Relaxed structures: P4/nmm LaCuOS(102) on I-42d CuGaSe2(110)

2 cells of LaCuOS(102) on 2 of CuGaSe2(110), with [010] along [1-10]; the film is strained by −0.2% and −4.8% in the plane and +2.4% along its normal. The learned potential PET-MAD placed the film on the substrate, for up to three pairs of terminations. DFT then relaxed up to 6 Å on each side of the interface, with the rest of the substrate held and the rest of the film rigid, and the same atoms of each slab alone.

The interface (52 Cu, 24 Ga, 28 La, 28 O, 28 S and 48 Se atoms), relaxed in r2SCAN+rVV10:
208
Lattice="4.6083 6.4309 0 -8.9742 6.4309 0 0 0 57.6" pbc="T T F"
Se -3.401 2.473 7.034
Se -5.584 8.904 7.034
Se -7.938 5.701 7.376
Se -1.146 5.7 7.376
Cu -1.494 3.41 7.979
Ga -5.898 6.819 7.954
Ga 0.893 6.819 7.954
Cu -3.676 9.841 7.979
Cu -6.474 9.459 9.176
Cu 0.317 9.459 9.176
Se 0.098 2.423 9.388
Se -4.485 5.522 9.384
Se 2.306 5.522 9.384
Ga -2.25 6.434 9.373
Ga 4.541 6.435 9.373
Se -2.085 8.853 9.388
Ga -1.067 3.226 11.344
Cu -5.586 6.423 11.329
Cu 1.205 6.423 11.329
Se -5.537 8.832 11.319
Se 1.254 8.832 11.319
Ga -3.25 9.657 11.344
Se -7.863 5.647 11.364
Se -1.071 5.647 11.364
Cu 0 0 13.322
Se 0.021 2.399 13.338
Ga -4.487 3.215 13.322
Ga 2.304 3.215 13.322
Se -4.448 5.639 13.307
Se 2.343 5.639 13.307
Cu -2.183 6.431 13.322
Se -2.161 8.83 13.338
Se -3.356 2.424 15.316
Cu -1.091 3.215 15.3
Se -1.07 5.615 15.285
Ga -5.579 6.431 15.3
Ga 1.213 6.431 15.3
Se -5.539 8.855 15.316
Cu -3.274 9.646 15.3
Se -3.253 12.045 15.285
Ga 0 0 17.278
Se 0.039 2.424 17.263
Cu -4.487 3.215 17.278
Cu 2.304 3.215 17.278
Se -4.466 5.615 17.294
Se 2.326 5.615 17.294
Ga -2.183 6.431 17.278
Se -2.144 8.855 17.263
Se -5.557 8.83 19.241
Se 1.234 8.83 19.241
Ga -1.091 3.215 19.256
Se -7.843 5.639 19.271
Se -1.052 5.639 19.271
Cu -5.579 6.431 19.256
Cu 1.213 6.431 19.256
Ga -3.274 9.646 19.256
Cu 0 0 21.234
Se 0.021 2.399 21.249
Ga -4.487 3.215 21.234
Ga 2.304 3.215 21.234
Se -4.448 5.639 21.219
Se 2.343 5.639 21.219
Cu -2.183 6.431 21.234
Se -2.161 8.83 21.249
Se -3.356 2.424 23.227
Cu -1.091 3.215 23.212
Se -1.07 5.615 23.197
Ga -5.579 6.431 23.212
Ga 1.213 6.431 23.212
Se -5.539 8.855 23.227
Cu -3.274 9.646 23.212
Se -3.253 12.045 23.197
Se 0.042 2.408 25.16
Se -4.477 5.605 25.201
Se 2.344 5.585 25.187
Ga -2.193 6.43 25.2
Se -2.156 8.857 25.158
Cu -6.68 9.622 25.199
Cu 0.111 9.64 25.196
Ga -4.352 12.848 25.203
Ga -1.122 3.224 27.124
Cu 1.239 6.388 27.142
Se 1.243 8.772 27.116
Se -7.837 5.638 27.219
Se -1.042 5.633 27.172
Cu -5.555 6.44 27.17
Se -5.585 8.824 27.187
Ga -3.298 9.629 27.158
Cu 4.214 6.574 28.771
Se -0.038 2.466 29.143
Ga -4.496 3.258 29.069
Se -4.475 5.617 29.108
Se -2.142 8.773 29.057
Se 2.114 5.682 29.212
Cu -2.192 6.335 29.16
Ga -6.591 9.691 29.231
O 0.755 9.11 30.744
O -1.52 5.934 31.038
Cu -5.932 9.059 31.485
La 2.647 7.772 31.738
Cu -3.625 12.259 31.734
La 0.297 4.607 31.777
La -3.432 4.882 31.888
La -1.148 8.046 31.937
S -4.127 7.784 31.991
S -1.789 10.963 31.992
S -7.822 7.989 32.222
S -5.522 11.182 32.305
O -1.675 3.526 32.538
O 0.681 6.812 32.572
Cu -5.994 6.683 32.953
Cu -3.673 9.883 32.977
O 0.585 4.389 34.092
O 2.92 7.586 34.078
Cu -3.88 7.59 34.294
Cu -1.564 10.801 34.289
S -2.044 6.274 34.719
S 0.268 9.48 34.735
La -6.566 9.517 34.867
La -4.257 12.725 34.88
La -1.31 3.3 34.953
La 1.01 6.534 34.969
S -5.785 6.528 35.305
S -3.48 9.733 35.324
O 0.471 2.04 35.697
O 2.774 5.253 35.705
Cu -3.924 5.183 35.758
Cu -1.613 8.398 35.761
Cu -1.806 6.105 37.139
Cu 0.498 9.32 37.139
O -6.264 9.298 37.187
O -3.96 12.513 37.187
S 0.034 4.786 37.719
S 2.338 8.001 37.719
La -4.463 8.002 37.82
La -2.158 11.218 37.82
La 0.807 1.801 38.044
La 3.111 5.017 38.044
S -3.686 5.016 38.14
S -1.382 8.231 38.14
Cu -1.842 3.699 38.726
O -6.362 6.934 38.675
Cu 0.462 6.915 38.726
O -4.058 10.149 38.675
Cu 0.291 4.602 40.102
O -4.167 7.795 40.15
Cu 2.595 7.818 40.102
O -1.862 11.011 40.15
S 2.131 3.283 40.682
S 4.436 6.498 40.682
La -2.365 6.499 40.782
La -0.061 9.715 40.782
La -6.07 6.729 41.006
La -3.766 9.945 41.006
S -1.589 3.513 41.103
S 0.715 6.728 41.103
O -4.265 5.431 41.638
O -1.961 8.647 41.638
Cu 0.255 2.196 41.689
Cu 2.559 5.412 41.689
O -2.069 6.292 43.113
Cu -6.586 9.53 43.065
O 0.235 9.508 43.113
Cu -4.282 12.746 43.065
S -4.745 8.211 43.645
S -2.441 11.426 43.645
La -0.268 4.996 43.745
La 2.036 8.212 43.745
La -3.973 5.226 43.969
La -1.669 8.442 43.969
S 0.508 2.01 44.066
S 2.813 5.225 44.066
O -2.168 3.928 44.601
O 0.136 7.144 44.601
Cu -6.622 7.124 44.652
Cu -4.318 10.34 44.652
Cu -4.47 8.018 46.037
Cu -2.166 11.233 46.037
O 0.058 4.768 46.061
O 2.362 7.983 46.061
S -2.622 6.69 46.542
S -0.318 9.905 46.542
La 1.873 3.468 46.667
La 4.177 6.684 46.667
La -1.86 3.708 46.896
La 0.445 6.923 46.896
S -6.365 6.941 47.018
S -4.061 10.157 47.018
O -0.033 2.4 47.544
O 2.272 5.615 47.544
Cu -4.532 5.624 47.589
Cu -2.227 8.839 47.589
Cu -2.424 6.547 48.877
Cu -0.119 9.762 48.877
O 2.182 3.246 49.027
O 4.486 6.461 49.027
S -0.509 5.175 49.673
S 1.795 8.39 49.673
La 0.265 2.185 49.817
La 2.569 5.401 49.817
La -5.03 8.413 49.809
La -2.726 11.628 49.809
S -4.335 5.485 49.931
S -2.031 8.7 49.931
Cu -2.512 4.178 49.964
Cu -0.208 7.394 49.964
O -6.936 7.346 50.599
O -4.632 10.561 50.599

The strained slab of P4/nmm LaCuOS(102) alone (28 Cu, 28 La, 28 O and 28 S atoms), relaxed in r2SCAN+rVV10:
112
Lattice="4.6083 6.4309 0 -8.9742 6.4309 0 0 0 33.6" pbc="T T F"
O -1.473 5.85 7.034
O 0.831 9.066 7.034
S -4.096 7.731 7.743
Cu -5.919 9.036 7.701
S -1.792 10.946 7.743
Cu -3.614 12.251 7.701
La -3.388 4.79 7.831
La -1.084 8.005 7.831
La 0.292 4.585 7.86
La 2.596 7.801 7.86
S 1.061 1.601 7.971
S 3.365 4.816 7.971
O -1.636 3.534 8.631
O 0.668 6.749 8.631
Cu -5.998 6.66 8.774
Cu -3.694 9.876 8.774
O 0.582 4.378 10.124
Cu -3.887 7.579 10.074
O 2.886 7.593 10.124
Cu -1.583 10.794 10.074
S -2.062 6.271 10.665
S 0.242 9.486 10.665
La -6.564 9.498 10.794
La -4.259 12.713 10.794
La -1.327 3.312 11.007
La 0.977 6.528 11.007
S -5.801 6.517 11.133
S -3.496 9.732 11.133
O 0.487 2.012 11.628
Cu -3.953 5.192 11.649
O 2.791 5.228 11.628
Cu -1.648 8.408 11.649
Cu -1.8 6.085 13.05
O -6.257 9.277 13.098
Cu 0.505 9.3 13.05
O -3.953 12.493 13.098
S 0.041 4.765 13.63
S 2.345 7.981 13.63
La -4.456 7.982 13.73
La -2.152 11.197 13.73
La 0.813 1.781 13.954
La 3.117 4.996 13.954
S -3.68 4.995 14.051
S -1.376 8.211 14.051
Cu -1.836 3.679 14.637
O -6.356 6.914 14.586
Cu 0.468 6.894 14.637
O -4.052 10.129 14.586
Cu 0.297 4.582 16.013
Cu 2.602 7.797 16.013
O -4.16 7.775 16.061
O -1.856 10.99 16.061
S 2.138 3.263 16.593
S 4.442 6.478 16.593
La -2.359 6.479 16.693
La -0.055 9.694 16.693
La -6.064 6.709 16.917
La -3.76 9.924 16.917
S -1.582 3.492 17.014
S 0.722 6.708 17.014
O -4.259 5.411 17.549
O -1.955 8.626 17.549
Cu 0.261 2.176 17.6
Cu 2.566 5.391 17.6
O -2.063 6.272 19.023
Cu -6.579 9.51 18.976
O 0.241 9.487 19.023
Cu -4.275 12.725 18.976
S -4.739 8.191 19.555
S -2.435 11.406 19.555
La -0.262 4.976 19.656
La 2.042 8.191 19.656
La -3.967 5.206 19.88
La -1.663 8.421 19.88
S 0.515 1.989 19.977
S 2.819 5.205 19.977
O -2.161 3.908 20.512
O 0.143 7.123 20.512
Cu -6.616 7.104 20.562
Cu -4.311 10.319 20.562
Cu -4.464 7.997 21.948
Cu -2.16 11.213 21.948
O 0.064 4.748 21.972
O 2.368 7.963 21.972
S -2.615 6.669 22.453
S -0.311 9.885 22.453
La 1.879 3.448 22.578
La 4.183 6.663 22.578
La -1.853 3.687 22.807
La 0.451 6.902 22.807
S -6.359 6.921 22.929
S -4.054 10.136 22.929
O -0.026 2.379 23.455
Cu -4.525 5.603 23.5
O 2.278 5.595 23.455
Cu -2.221 8.819 23.5
Cu -2.417 6.526 24.788
Cu -0.113 9.742 24.788
O 2.189 3.225 24.938
O 4.493 6.441 24.938
S -0.503 5.155 25.584
S 1.801 8.37 25.584
La 0.271 2.165 25.728
La 2.575 5.38 25.728
La -5.023 8.392 25.72
La -2.719 11.608 25.72
S -4.329 5.464 25.841
S -2.025 8.68 25.841
Cu -2.506 4.158 25.875
Cu -0.202 7.373 25.875
O -6.93 7.325 26.509
O -4.626 10.54 26.509
